Relaxed structures: amorphous Si57N20H16O7 at 2.303 g/cm³

A learned potential made each cell by melting and quenching, and DFT then relaxed it at 0 K.

A cell of the glass, at a fixed density (H18N22O8Si64), relaxed in r2SCAN+rVV10:
112
Lattice="11.7532 0 0 0 11.7532 0 0 0 11.7532" pbc="T T T"
N 11.004 9.713 0.035
N 1.844 1.711 0.051
Si 4.224 4.291 0.129
Si 5.723 9.136 0.198
N 2.487 4.383 0.326
H 4.765 5.66 0.423
Si 6.208 11.606 0.494
H 7.138 2.255 0.594
Si 2.905 10.788 0.789
Si 8.53 11.545 0.969
N 4.787 3.194 1.409
Si 11.089 3.658 1.505
Si 0.131 9.905 1.515
N 1.328 11.149 1.468
Si 1.281 1.183 1.564
Si 6.531 3.193 1.582
Si 8.131 4.984 1.579
Si 2.264 7.617 1.614
Si 1.98 5.273 1.738
H 8.543 10.207 1.661
N 11.453 1.881 1.857
N 0.606 8.251 1.878
H 10.013 6.932 1.968
N 9.44 3.805 2.079
N 0.264 5.099 2.077
H 3.873 10.978 2.175
Si 5.963 8.042 2.31
Si 10.175 0.809 2.417
Si 11.433 6.765 2.373
Si 3.625 3.022 2.734
Si 5.288 11.694 2.699
N 2.361 1.777 2.779
N 10.884 10.807 2.853
N 3.004 4.62 2.965
H 9.982 10.31 2.95
N 7.085 2.744 3.18
Si 3.838 7.68 3.302
Si 6.961 6.213 3.436
Si 8.762 3.024 3.485
H 11.499 6.882 3.831
Si 6.135 9.86 3.785
N 9.594 1.556 3.854
N 5.726 5.06 3.985
Si 4 5.489 4.127
H 9.126 9.28 4.058
N 4.513 2.703 4.164
H 1.543 8.046 4.305
Si 2.147 1.123 4.438
Si 6.045 3.406 4.419
Si 11.606 10.594 4.602
N 1.419 11.299 4.559
Si 4.44 1.035 4.723
N 8.778 4.021 4.888
H 9.441 4.791 4.938
Si 4.213 9.202 4.96
H 10.06 6.439 5.116
Si 8.034 9.516 5.075
Si 10.325 1.419 5.435
Si 0.676 8.552 5.412
Si 7.274 7.379 5.578
N 10.515 11.453 5.663
Si 2.328 10.302 5.775
Si 0.683 2.354 5.881
N 6.605 2.838 5.975
Si 11.226 6.577 6.031
Si 3.294 4.981 6.333
Si 8.207 3.328 6.375
Si 0.905 4.731 6.357
H 8.091 6.547 6.498
N 9.292 2.013 6.699
Si 5.238 8.018 6.686
Si 9.376 10.597 6.693
Si 5.49 1.593 6.765
O 10.262 9.272 7.129
Si 3.434 11.558 7.34
H 8.282 4.284 7.5
O 10.428 6.733 7.496
Si 3.959 3.175 7.792
Si 4.459 6.205 7.937
Si 0.502 1.417 8.12
Si 4.859 9.853 8.144
Si 9.983 8.111 8.203
Si 9.893 1.698 8.332
Si 6.233 0.02 8.563
Si 0.81 5.183 8.686
O 8.434 8.123 8.728
Si 8.715 11.498 8.852
Si 1.877 3.095 8.98
Si 1.885 11.425 9.046
Si 2.539 6.809 9.093
H 9.605 2.9 9.157
Si 2.83 9.203 9.386
O 10.939 8.393 9.473
H 6.513 3.991 9.687
Si 5.142 3.453 9.848
O 7.659 6.094 10.224
Si 7.863 7.701 10.202
Si 5.267 1.132 10.443
H 2.725 6.48 10.543
Si 11.053 5.237 10.634
O 6.551 8.519 10.636
H 8.33 3.682 10.707
H 11.016 0.407 10.856
Si 2.952 0.676 10.895
Si 8.694 5.084 11.031
Si 10.022 11.05 10.98
Si 10.676 8.186 11.064
Si 1.469 3.28 11.208
O 9.059 8.006 11.272
O 11.402 6.748 11.402
N 11.557 3.813 11.564
Si 3.387 8.758 11.658

A cell of the glass, at a fixed density (H18N22O8Si63), relaxed in r2SCAN+rVV10:
111
Lattice="11.7042 0 0 0 11.7042 0 0 0 11.7042" pbc="T T T"
Si 3.201 8.422 0.144
Si 7.685 8.091 0.28
H 6.301 2.389 0.481
Si 3.287 3.499 0.516
Si 4.44 6.341 0.582
N 10.911 6.862 0.582
Si 10.794 2.566 0.682
O 7.991 11.155 0.757
Si 0.931 6.684 0.972
N 9.257 1.949 1.347
Si 9.743 7.867 1.386
H 6.851 8.561 1.427
Si 10.764 9.968 1.363
O 5.36 11.29 1.419
Si 5.261 2.837 1.451
H 2.354 3.547 1.681
Si 1.406 9.006 1.657
Si 7.842 5.159 1.791
Si 8.707 0.416 1.85
H 3.056 0.069 2.036
N 10.938 3.613 2.155
O 10.082 11.235 2.2
H 4.837 1.723 2.308
N 4.469 5.976 2.285
Si 9.171 3.307 2.43
N 1.493 5.779 2.432
Si 5.751 4.783 2.652
Si 1.99 11.037 2.731
Si 6.084 11.163 2.855
H 0.898 0.304 2.975
N 7.424 0.581 3.029
H 6.486 9.761 3.035
H 8.623 9.535 3.132
Si 0.354 4.55 3.153
Si 8.789 6.798 3.23
Si 3.093 5.958 3.357
N 8.555 2.867 4.003
Si 1.827 8.589 4.012
N 4.95 11.526 4.051
N 2.558 10.188 4.16
Si 7.345 1.658 4.413
N 2.823 1.992 4.379
N 3.44 4.564 4.4
N 3.078 7.375 4.436
Si 9.047 9.601 4.539
H 2.158 1.263 4.643
Si 2.061 3.524 4.61
Si 10.483 5.653 4.586
Si 5.163 4.088 4.737
H 0.341 0.885 4.812
Si 4.377 1.286 4.799
N 5.697 2.378 4.762
Si 6.964 7.47 4.764
Si 3.92 10.593 5.092
Si 11.387 9.228 5.197
Si 8.926 4.02 5.282
N 7.721 8.871 5.468
Si 4.453 7.642 5.595
N 7.882 0.804 5.83
Si 11.624 11.545 5.787
Si 9.298 11.444 5.857
Si 7.312 5.529 5.951
N 3.815 0.298 6.095
N 5.719 4.789 6.205
N 4.345 9.3 6.156
H 1.09 7.174 6.351
Si 0.02 6.168 6.595
Si 1.185 4.131 6.829
Si 7.618 9.462 7.107
N 9.145 10.275 7.263
Si 7.091 0.615 7.378
Si 4.847 5.68 7.436
H 6.006 1.61 7.495
Si 9.317 3.539 7.488
Si 10.514 9.158 7.46
N 6.44 10.688 7.479
Si 3.367 0.288 7.747
Si 4.819 10.074 7.719
Si 1.027 11.65 7.85
Si 8.498 5.709 7.958
H 7.373 8.316 8.01
Si 2.99 4.404 8.214
Si 11.376 3.344 8.415
Si 10.356 7.002 8.383
H 4.834 8.969 8.711
H 1.437 8.572 8.775
Si 3.716 2.275 8.909
Si 8.753 1.032 9.006
Si 0.486 9.716 8.97
Si 11.195 1.188 9.089
Si 6.674 5.212 9.316
H 5.085 2.434 9.491
Si 8.158 3.256 9.543
H 3.238 6.854 9.673
O 8.653 11.429 10.005
Si 2.561 5.619 10.179
Si 10.263 3.992 10.469
H 2.368 8.316 10.647
O 6.05 11.343 10.633
Si 11.072 6.166 10.654
O 7.581 9.19 10.764
Si 2.657 1.7 10.889
Si 7.551 10.794 10.945
N 1.087 5.996 11.01
Si 0.446 0.967 11.238
O 3.595 0.398 11.327
Si 0.455 10.3 11.28
N 3.548 5.058 11.479
Si 6.714 6.061 11.529
O 4.324 9.561 11.505
Si 4.793 11.098 11.644

A cell of the glass, at a fixed density (H18N24O8Si66), relaxed in r2SCAN+rVV10:
116
Lattice="11.8979 0 0 0 11.8979 0 0 0 11.8979" pbc="T T T"
Si 1.214 0.886 0.209
Si 9.872 6.707 0.197
N 2.262 7.228 0.426
Si 1.564 8.895 0.607
N 6.172 9.082 0.606
O 4.705 1.489 0.723
Si 4.078 3.017 0.692
O 7.637 11.451 0.68
H 8.735 9.213 0.83
Si 10.916 0.606 0.898
O 4.484 10.866 1.025
Si 5.941 7.456 1.169
H 2.656 9.711 1.157
O 2.319 0.305 1.274
Si 7.522 9.94 1.277
H 6.414 4.453 1.356
Si 1.016 4.169 1.455
Si 3.913 0.348 1.569
H 4.442 3.56 1.998
Si 2.796 6.724 1.97
N 4.573 6.879 2.14
H 7.063 7.327 2.14
Si 8.584 3.155 2.283
N 2.233 5.12 2.355
Si 10.264 7.286 2.382
Si 0.494 8.476 2.637
Si 9.677 1.091 2.775
N 7.625 10.129 2.971
O 4.112 0.563 3.158
Si 0.787 2.544 3.168
N 2.012 7.74 3.166
Si 9.682 5.186 3.364
Si 8.885 8.947 3.438
H 9.985 9.93 3.63
N 2.456 2.691 3.706
Si 5.023 6.31 3.746
Si 2.823 4.361 3.81
Si 7.924 11.741 3.761
Si 11.621 0.643 3.904
H 3.638 9.561 3.919
N 4.534 4.648 3.966
H 6.465 6.415 4.005
Si 0.315 10.339 4.079
Si 7.642 2.339 4.254
Si 3.476 1.486 4.356
Si 11.205 3.793 4.471
Si 2.945 8.394 4.512
H 0.043 7.615 4.653
N 8.503 8.167 4.938
N 4.055 7.127 4.951
H 4.798 10.461 5.02
N 4.629 2.258 5.327
N 6.941 3.604 5.323
Si 5.242 3.842 5.329
N 2.208 5.009 5.308
Si 9.187 6.559 5.255
O 2.785 0.458 5.388
Si 9.782 2.276 5.535
Si 1.616 11.338 5.848
Si 11.421 7.021 5.928
Si 0.603 4.963 5.995
Si 10.938 10.231 6.011
Si 7.622 11.233 5.999
H 4.969 1.671 6.085
Si 3.437 5.935 6.077
Si 8.818 9.309 6.219
Si 5.465 10.539 6.333
Si 11.402 0.614 6.359
N 4.741 4.919 6.605
N 8.321 5.876 6.577
Si 7.829 4.209 6.663
Si 2.314 9.227 6.81
H 8.063 0.402 6.937
N 9.147 3.144 6.899
H 4.733 11.518 7.194
H 2.826 6.541 7.274
Si 0.089 8.702 7.456
N 6.136 7.143 7.739
N 8.742 8.424 7.722
Si 5.335 8.711 7.79
Si 7.871 6.956 7.877
Si 5.599 5.471 7.968
N 3.567 8.769 8.025
N 6.896 4.307 8.131
Si 0.159 4.437 8.229
Si 9.992 3.33 8.411
Si 9.958 9.134 8.759
H 3.339 4.022 8.961
H 5.95 9.361 8.974
Si 10.696 1.226 9.234
H 4.853 5.556 9.23
Si 8.084 4.475 9.419
N 8.205 6.217 9.424
Si 9.179 11.354 9.6
Si 3.05 8.579 9.672
Si 0.337 5.839 9.96
Si 0.631 11.76 10.093
Si 0.981 9.475 10.291
Si 3.319 4.4 10.399
H 7.751 8.48 10.515
Si 2.447 6.562 10.696
O 4.104 9.355 10.692
O 5.928 11.296 10.736
Si 10.862 8.391 10.771
Si 7.868 7.052 10.895
N 7.532 3.991 10.98
Si 7.36 0.188 11.077
Si 10.42 2.421 11.339
Si 10.652 10.747 11.317
N 4.738 4.084 11.383
Si 5.143 10.152 11.63
Si 1.974 3.005 11.651
N 6.373 6.5 11.663
Si 8.149 2.552 11.793
Si 11.203 4.749 11.802
Si 6.232 4.783 11.816

A cell of the glass, at a fixed density (H18N22O8Si64), relaxed in r2SCAN+rVV10:
112
Lattice="11.7532 0 0 0 11.7532 0 0 0 11.7532" pbc="T T T"
Si 9.259 10.322 0.113
Si 2.967 11.347 0.136
N 2.697 1.299 0.343
Si 2.149 7.387 0.463
O 5.134 2.496 0.595
N 0.579 3.278 0.714
H 11.281 7.605 0.895
Si 10.774 4.029 1.105
Si 8.318 6.953 1.051
Si 4.43 7.529 1.158
Si 1.685 2.146 1.446
N 0.262 10.326 1.521
H 5.709 10.424 1.517
N 3.037 10.427 1.572
Si 8.936 2.802 1.757
Si 10.387 7.291 2.011
N 1.629 7.93 2.042
Si 5.373 2.759 2.146
Si 4.553 9.721 2.148
H 0.986 1.115 2.223
Si 10.405 10.272 2.237
Si 1.648 9.655 2.318
O 2.582 3.208 2.352
O 5.032 4.324 2.419
H 6.778 2.507 2.49
Si 5.042 5.915 2.786
H 2.039 7.395 2.805
N 10.201 8.733 3.032
Si 10.73 5.295 3.121
Si 7.202 6.719 3.058
O 4.616 1.74 3.207
Si 9.956 1.475 3.412
Si 8.425 4.623 3.398
N 10.136 11.468 3.437
Si 2.07 3.588 3.868
Si 0.378 2.093 4.427
Si 4.716 9.748 4.515
Si 0.81 5.505 4.572
Si 2.152 9.742 4.639
Si 10.347 8.408 4.737
Si 4.536 2.199 4.774
O 3.329 3.29 4.91
Si 6.348 8.015 5.009
O 5.95 2.891 5.14
Si 6.82 4.307 5.119
Si 5.175 5.996 5.148
H 9.463 7.272 5.137
Si 10.442 11.323 5.201
Si 0.779 7.852 5.379
Si 0.996 11.732 5.385
Si 9.096 1.538 5.542
O 4.316 0.963 5.807
N 9.905 9.762 5.755
Si 0.19 3.782 6.065
Si 5.406 11.472 6.128
H 2.431 5.872 6.42
Si 9.826 3.375 6.737
H 1.407 0.347 6.764
Si 7.371 0.89 6.939
Si 7.877 4.539 7.127
Si 7.186 8.556 7.239
Si 9.403 9.513 7.418
N 1.254 3.779 7.465
Si 4.759 6.111 7.455
Si 1.975 5.312 7.698
Si 0.428 8.039 7.736
H 3.941 7.31 7.755
H 4.098 9.199 7.968
Si 5.352 10.002 7.98
H 3.844 3.947 8.078
Si 7.001 6.383 8.205
H 1.302 9.142 8.232
N 10.524 8.441 8.278
Si 7.004 2.824 8.428
N 3.658 4.906 8.403
Si 8.921 11.65 8.425
Si 10.366 1.889 8.478
N 1.046 6.555 8.505
H 2.757 11.273 8.494
H 0.31 11.461 8.695
Si 0.67 2.893 8.874
H 4.722 1.674 9.038
Si 1.62 11.751 9.311
N 1.801 1.738 9.516
Si 8.998 3.181 9.748
N 0.463 4.27 9.929
N 4.582 2.005 9.98
Si 0.347 5.988 9.967
Si 10.049 8.216 9.995
Si 3.984 4.96 10.227
N 10.511 6.532 10.262
Si 5.658 10.431 10.299
H 3.675 6.38 10.411
Si 6.733 5.928 10.479
Si 3.045 2.175 10.649
N 5.593 4.622 10.647
Si 7.827 11.662 10.597
Si 5.857 2.843 10.843
N 1.662 10.883 10.831
N 10.665 9.614 10.895
N 2.943 3.859 11.018
Si 9.636 5.129 10.974
Si 5.787 8.073 11.023
O 4.354 11.103 11.054
H 1.874 8.5 11.281
Si 8.034 8.546 11.252
Si 1.367 4.343 11.4
H 11.175 0.247 11.481
Si 7.949 2.091 11.461
N 1.301 6.059 11.471
N 8.079 5.651 11.59
Si 0.12 10.668 11.56

A cell of the glass, at a fixed density (H18N22O8Si64), relaxed in r2SCAN+rVV10:
112
Lattice="11.7532 0 0 0 11.7532 0 0 0 11.7532" pbc="T T T"
Si 8.025 1.782 0.013
Si 0.279 3.223 0.056
Si 1.886 11.127 0.103
N 6.861 2.982 0.333
O 3.494 10.963 0.527
Si 0.754 7.136 0.95
Si 3.144 4.51 1.01
H 4.465 1.761 1.087
Si 10.249 7.676 1.053
Si 4.874 10.343 1.096
H 3.911 5.785 1.155
Si 1.201 1.344 1.388
Si 8.897 11.135 1.386
N 8.195 0.919 1.542
Si 0.832 4.916 1.522
O 4.79 8.765 1.481
N 6.958 5.348 1.687
H 9.503 6.635 1.817
Si 6.548 3.658 1.927
N 10.434 11.063 1.994
Si 4.317 2.834 2.127
Si 11.03 9.428 2.406
H 2.299 9.826 2.357
O 5.433 11.038 2.498
Si 1.54 8.589 2.737
Si 11.24 0.657 2.777
H 8.181 10.448 2.806
O 2.871 7.484 2.863
Si 4.338 8.071 2.905
H 7.826 7.476 3.004
Si 8.397 1.658 3.12
Si 6.884 6.346 3.115
N 7.624 3.164 3.203
O 5.386 6.926 3.302
Si 2.558 1.876 3.363
N 10.096 1.772 3.489
Si 0.451 5.29 3.789
H 0.246 0.006 3.869
H 1.508 6.26 4.124
O 4.358 9.232 4.055
Si 5.304 10.537 4.074
N 7.642 0.761 4.443
Si 8.134 10.887 4.361
N 7.113 5.485 4.638
Si 10.46 9.088 4.635
Si 1.404 3.441 4.681
Si 7.831 3.954 4.749
N 6.776 10.017 4.824
O 4.66 11.67 5.022
Si 10.315 2.474 5.098
N 9.525 4.012 5.099
Si 0.918 8.621 5.118
N 9.606 10.585 5.118
Si 3.12 0.47 5.26
H 4.383 4.301 5.269
Si 10.518 5.426 5.442
N 0.154 2.669 5.653
Si 9.412 7.52 5.897
Si 7.776 1.398 6.133
N 7.204 3.021 6.136
Si 3.126 4.157 6.059
Si 1.528 10.649 6.097
N 9.524 1.386 6.221
Si 6.803 6.28 6.179
N 7.662 7.761 6.178
N 0.241 0.075 6.314
H 5.357 6.503 6.366
Si 6.813 9.238 6.387
Si 10.302 11.578 6.364
H 2.843 7.238 6.606
H 5.39 8.98 6.678
Si 0.603 1.658 6.998
Si 2.954 2.093 7.055
Si 2.458 5.994 7.331
N 7.503 5.424 7.526
N 7.095 0.642 7.615
Si 0.103 5.64 7.565
Si 7.617 3.737 7.706
H 9.018 3.364 7.986
Si 10.391 7.405 8.001
Si 7.618 10.726 8.208
Si 2.188 10.485 8.394
H 5.074 8.516 8.482
H 3.685 10.334 8.527
Si 9.928 11.051 8.544
Si 8.469 6.241 8.793
H 4.561 0.093 8.942
Si 11.161 1.303 9.134
Si 6.575 1.434 9.083
N 6.687 3.133 9.086
Si 3.327 2.057 9.345
N 4.839 0.92 9.496
Si 3.424 6.077 9.502
Si 10.748 9.144 9.503
Si 1.602 0.548 9.834
Si 5.008 7.815 9.784
Si 0.063 5.078 9.97
Si 1.23 9.263 10.193
Si 7.271 7.484 10.405
H 4.865 0.569 10.462
N 7.337 0.81 10.497
Si 9.478 4.887 10.487
Si 1.491 6.942 10.522
Si 3.894 4.036 10.568
Si 6.27 3.938 10.666
H 4.312 8.745 10.701
Si 7.195 10.853 10.662
Si 10.023 2.604 10.818
Si 9.122 8.767 11.146
O 5.875 10.581 11.595
N 8.502 10.339 11.714
Si 7.532 5.622 11.752

A cell of the glass, at a fixed density (H18N22O7Si63), relaxed in r2SCAN+rVV10:
110
Lattice="11.676 0 0 0 11.676 0 0 0 11.676" pbc="T T T"
Si 10.139 9.733 0.016
N 10.127 3.563 0.424
H 11.047 1.053 0.526
N 8.5 1.134 0.786
H 4.702 3.985 0.854
Si 11.26 4.786 0.976
Si 5.514 6.346 1.01
Si 10 1.958 1.071
Si 2.079 2.584 1.131
Si 2.371 0.207 1.235
N 5.586 0.977 1.215
Si 7.018 1.931 1.169
Si 10.133 6.764 1.291
Si 0.637 7.623 1.302
H 7.723 9.626 1.799
O 6.53 5.366 1.9
Si 3.823 3.834 2.038
H 0.992 2.62 2.138
Si 4.091 7.897 2.13
Si 9.164 9.859 2.136
Si 4.489 0.303 2.346
O 7.136 2.823 2.465
N 11.556 4.606 2.704
N 10.2 2.139 2.785
Si 7.267 4.355 2.934
H 4.746 3.198 3.001
O 8.866 4.597 2.967
Si 0.893 11.345 3.048
Si 0.549 9.024 3.146
Si 3.207 5.873 3.158
Si 0.874 5.97 3.158
Si 10.012 7.91 3.272
N 9.197 11.174 3.269
Si 10.227 3.748 3.391
Si 4.398 9.889 3.482
Si 10.447 0.638 3.619
H 2.73 2.564 4.112
Si 3.83 1.562 4.24
H 1.533 8.529 4.175
H 7.453 9.493 4.244
H 7.162 6.913 4.29
O 6.648 4.349 4.42
H 5.373 9.679 4.589
Si 2.685 11.212 4.567
Si 8.334 10.599 4.665
Si 8.567 6.915 4.798
N 10.277 3.749 5.085
O 4.984 2.299 5.202
Si 11.659 6.913 5.174
N 10.314 0.871 5.322
H 7.525 11.664 5.298
Si 3.983 5.601 5.415
Si 5.532 3.823 5.498
N 9.536 9.906 5.722
Si 9.941 5.351 5.765
O 4.938 6.902 5.877
Si 10.676 2.396 6.061
H 4.868 11.617 6.309
Si 10.389 11.187 6.45
Si 9.182 8.345 6.494
N 0.655 2.274 6.664
Si 2.008 10.727 6.679
O 6.364 3.777 6.91
H 11.548 4.724 6.921
N 0.338 11.12 6.973
H 8.664 2.683 7.144
H 9.526 5.228 7.186
Si 2.528 5.448 7.289
Si 1.045 7.416 7.269
N 9.634 2.523 7.422
Si 4.899 7.654 7.373
Si 0.925 3.824 7.459
Si 5.372 0.363 7.634
H 6.852 0.386 7.603
Si 2.849 8.806 7.674
Si 0.845 0.926 7.821
Si 7.191 8.321 7.759
N 9.575 11.458 7.946
N 2.439 0.274 7.991
H 4.894 1.714 8.012
Si 6.306 4.384 8.455
Si 10.728 8.127 8.546
Si 9.827 1.335 8.65
Si 4.33 5.723 8.812
N 4.862 10.849 8.819
N 7.494 9.618 8.924
Si 7.455 6.349 8.975
Si 9.199 10.124 9.001
Si 3.14 10.728 9.032
N 11.526 1.492 9.16
Si 0.13 3.255 9.547
N 8.558 1.616 9.732
Si 9.653 6.403 9.743
Si 6.107 10.173 9.818
Si 7.64 3.089 10
Si 9.768 4.116 10.426
H 4.235 1.259 10.509
N 9.403 10.855 10.572
N 5.468 8.802 10.722
N 6.627 11.565 10.673
Si 8.272 0.392 10.907
Si 0.485 8.821 10.879
Si 3.535 6.043 11.043
Si 6.611 7.446 10.958
Si 2.319 10.275 11.143
Si 5.545 1.15 11.169
N 6.554 2.598 11.283
Si 1.511 4.328 11.28
Si 8.873 7.804 11.411
Si 3.834 8.462 11.437
